Relaxed structures from a DFT study of an O vacancy near the interface of amorphous HfO2 on amorphous InGaZn4O7

They can include metastable forms and reference structures, such as a clean host or a free molecule. Learned potentials proposed many of the starting structures, and made any amorphous part.

A reaction's end (Ga11H2Hf40In11O156Zn44), relaxed in HSE06:
264
Lattice="11 0 0 0 11 0 0 0 26.5684" pbc="T T T"
O 4.361 8.586 0.118
O 2.899 6.47 0.645
O 10.926 7.116 0.562
In 1.527 2.523 0.774
O 6.74 8.948 0.93
O 9.695 9.503 0.911
Zn 0.134 10.807 1.039
Zn 7.326 7.089 1.122
O 6.146 5.535 1.324
Zn 5.896 1.766 1.403
O 1.29 4.458 1.409
Zn 2.828 8.361 1.436
O 1.833 9.961 1.467
O 5.155 10.955 1.524
In 7.956 10.491 1.584
O 10.887 1.603 1.981
Zn 4.404 6.045 1.96
Zn 3.304 0.054 2.131
Zn 10.154 7.936 2.191
O 7.831 1.421 2.278
O 2.644 1.877 2.41
Zn 5.51 9.139 2.53
O 5.437 3.19 2.596
Ga 9.316 2.357 2.731
O 8.904 4.118 2.667
Zn 6.926 4.359 2.693
O 8.423 7.235 2.788
O 4.192 7.806 2.87
Zn 1.478 5.159 3.156
O 3.456 5.401 3.58
O 7.031 9.946 3.582
Zn 0.996 1.843 3.67
In 3.75 3.204 3.703
O 0.125 6.491 3.654
O 10.255 9.16 3.93
O 3.967 10.594 3.999
In 9.054 5.694 4.111
Zn 5.764 0.223 4.402
O 1.735 3.517 4.389
Zn 8.209 8.67 4.431
O 9.969 1.878 4.473
O 7.107 4.876 4.611
Ga 3.588 7.021 4.61
O 2.179 8.359 4.576
Zn 10.141 10.946 4.71
Ga 0.403 7.939 4.771
O 5.013 2.083 5.038
O 1.275 0.313 5.075
Ga 2.728 10.033 5.16
Zn 6.375 3.365 5.48
O 8.292 7.189 5.668
O 5.044 7.387 5.678
O 10.057 4.956 5.847
Zn 1.058 4.678 5.86
Zn 9.578 3.054 6.072
Zn 6.531 6.158 6.053
O 8.898 10.426 6.099
O 2.396 6.092 6.178
O 5.997 10.846 6.39
Ga 1.201 1.349 6.632
O 0.099 7.938 6.58
O 7.779 2.421 6.723
Zn 4.687 1.326 6.776
Zn 5.316 8.958 6.8
Ga 7.676 0.508 6.931
O 0.484 2.997 6.899
O 5.392 4.527 6.877
O 3.27 9.498 6.88
In 9.482 6.565 7.31
Zn 10.183 9.582 7.345
O 2.865 1.125 7.386
Zn 3.732 5.333 7.414
Zn 2.014 7.703 7.525
O 0.119 0.311 7.705
O 7.668 5.536 7.986
In 6.612 3.688 8.414
O 6.289 8.342 8.389
O 5.258 2.057 8.506
Ga 2.683 10.476 8.481
O 7.698 0.272 8.74
Zn 0.668 3.911 8.686
O 10.719 5.604 8.72
O 3.507 6.908 8.722
O 9.376 8.424 8.734
O 2.634 4.168 8.85
O 1.471 9.118 8.863
Zn 3.339 2.385 9.2
Ga 0.274 0.963 9.43
Zn 5.767 0.552 9.604
In 6.771 6.516 9.577
Zn 4.583 8.335 9.628
O 4.211 10.271 9.608
O 2.072 0.819 9.814
O 10.716 2.634 9.805
In 7.704 9.385 9.816
O 5.392 4.957 10.039
In 10.897 8.985 10.251
Zn 8.309 1.38 10.431
O 7.405 3.15 10.39
In 3.335 5.578 10.353
O 10.13 10.952 10.394
Ga 10.312 5.948 10.45
O 8.468 6.142 10.849
O 6.258 8.079 10.884
O 4.082 2.126 11.044
O 6.946 0.06 11.096
O 0.501 7.194 11.067
Zn 5.603 3.366 11.336
In 3.367 0.051 11.535
O 3.77 7.373 11.54
O 9 8.937 11.488
Zn 8.444 4.309 11.631
O 10.465 4.597 11.715
Zn 10.771 2.659 11.767
O 2.428 4.714 12.02
O 1.63 9.924 11.968
Zn 2.038 8.041 12.092
O 9.096 1.645 12.333
Zn 9.5 10.668 12.28
Zn 2.752 2.739 12.387
Zn 8.338 7.423 12.475
Ga 5.215 8.078 12.519
O 4.805 9.883 12.581
O 1.041 1.933 12.98
Zn 6.464 10.882 12.96
Zn 0.566 5.485 13.084
O 5.234 3.933 13.174
O 6.567 7.096 13.363
O 3.689 1.039 13.506
O 8.169 4.166 13.556
Zn 3.562 5.064 13.582
O 1.51 7.109 13.722
Zn 1.131 10.922 13.706
O 6.577 1.639 13.897
Ga 8.285 2.334 13.895
O 9.576 6.703 13.85
O 10.291 10.008 13.915
Zn 6.444 5.184 13.968
Zn 10.815 8.126 14.332
O 7.316 9.667 14.283
O 2.936 3.352 14.395
H 4.034 6.265 14.435
O 10.912 4.303 14.648
Zn 4.114 10.351 14.601
Hf 4.806 2.297 14.709
O 4.649 8.367 14.676
O 2.26 9.692 14.876
Hf 1.148 2.743 15.018
O 9.349 1.595 15.218
Hf 9.232 5.298 15.302
Hf 2.744 7.689 15.305
Hf 6.669 8.018 15.411
Hf 8.903 10.368 15.452
O 1.067 0.864 15.572
O 7.191 6.005 15.636
O 4.818 0.69 16.031
O 4.978 3.782 16.115
H 2.431 5.889 16.078
O 0.727 7.956 16.086
O 8.604 8.39 16.091
O 8.108 3.807 16.195
O 7.617 0.423 16.628
O 1.837 3.33 16.84
O 10.363 10.01 16.75
Hf 1.411 10.214 16.834
O 4.996 6.338 16.993
O 9.785 6.016 17.072
O 3.005 8.694 17.091
O 5.966 8.979 17.054
Hf 8.728 2.139 17.214
Hf 3.342 4.719 17.379
Hf 6.524 4.708 17.358
Hf 10.27 7.956 17.501
Hf 5.854 0.018 17.674
O 10.214 3.514 18.034
O 1.898 0.672 18.093
Hf 4.465 7.858 18.177
O 10.073 1.044 18.338
O 7.195 2.834 18.299
Hf 0.867 2.275 18.508
O 4.889 4.256 18.613
O 0.671 9.143 18.592
O 7.637 5.822 18.692
O 2.974 6.29 18.663
O 4.665 9.87 18.933
O 8.885 8.625 18.954
O 7.378 0.207 19.09
O 5.076 1.476 19.233
O 2.292 3.824 19.218
Hf 9.526 5.116 19.167
O 0.151 6.627 19.232
Hf 9.246 10.617 19.589
O 5.603 7.415 19.86
Hf 4.145 3.217 20.165
Hf 1.726 5.627 20.238
Hf 7.138 1.983 20.309
Hf 7.649 7.684 20.282
O 8.594 3.601 20.358
O 0.56 1.992 20.501
Hf 1.08 8.846 20.467
Hf 4.346 10.96 20.557
O 2.383 10.341 20.666
O 10.846 4.635 20.788
O 8.897 1.116 20.871
O 8.885 6.352 20.956
O 2.561 7.512 20.983
O 10.791 10.328 21.008
O 5.865 3.397 21.148
O 3.312 1.658 21.181
O 3.447 4.853 21.336
O 8.28 9.503 21.282
O 6.109 0.526 21.477
Hf 9.936 2.737 21.572
Hf 4.683 7.34 21.719
Hf 1.543 0.795 21.879
O 4.726 9.406 21.856
O 10.914 7.877 22.028
O 6.702 7.938 22.175
O 1.309 5.76 22.424
Hf 10.116 5.883 22.522
O 7.821 2.533 22.711
O 5.727 5.857 22.671
Hf 6.603 9.995 22.686
O 1.566 2.984 22.847
Hf 9.922 9.832 22.885
O 10.773 1.075 22.989
Hf 6.475 4.037 23.015
O 1.375 9.669 22.993
O 10.215 3.898 23.237
Hf 2.772 4.421 23.235
O 3.616 7.368 23.427
Hf 1.571 7.614 23.382
O 8.232 5.458 23.5
O 4.553 3.411 23.625
O 8.272 10.846 23.563
O 2.487 0.811 23.731
O 8.857 8.221 23.774
Hf 7.083 7.072 24.126
O 5.697 0.59 24.266
Hf 0.373 2.441 24.518
O 10.955 6.729 24.491
O 6.087 8.902 24.503
Hf 7.708 1.456 24.643
O 2.428 5.667 24.826
O 10.693 9.741 24.837
Hf 4.052 1.788 24.854
Zn 9.044 4.13 24.943
O 7.098 3.524 25.004
Hf 1.789 10.38 24.984
O 9.461 2.08 25.196
O 2.093 8.381 25.231
O 5.579 6.103 25.275
O 2.321 2.947 25.392
Hf 3.877 7.128 25.475
O 10.916 4.122 25.731
Hf 9.841 8.098 25.655
O 3.619 10.989 25.814
O 8.173 7.014 25.925
O 0.831 0.908 26.028
Hf 5.531 10.148 26.085
O 7.239 0.372 26.329
Zn 5.835 4.371 26.293
O 4.978 2.6 26.415
Hf 1.045 5.659 26.367
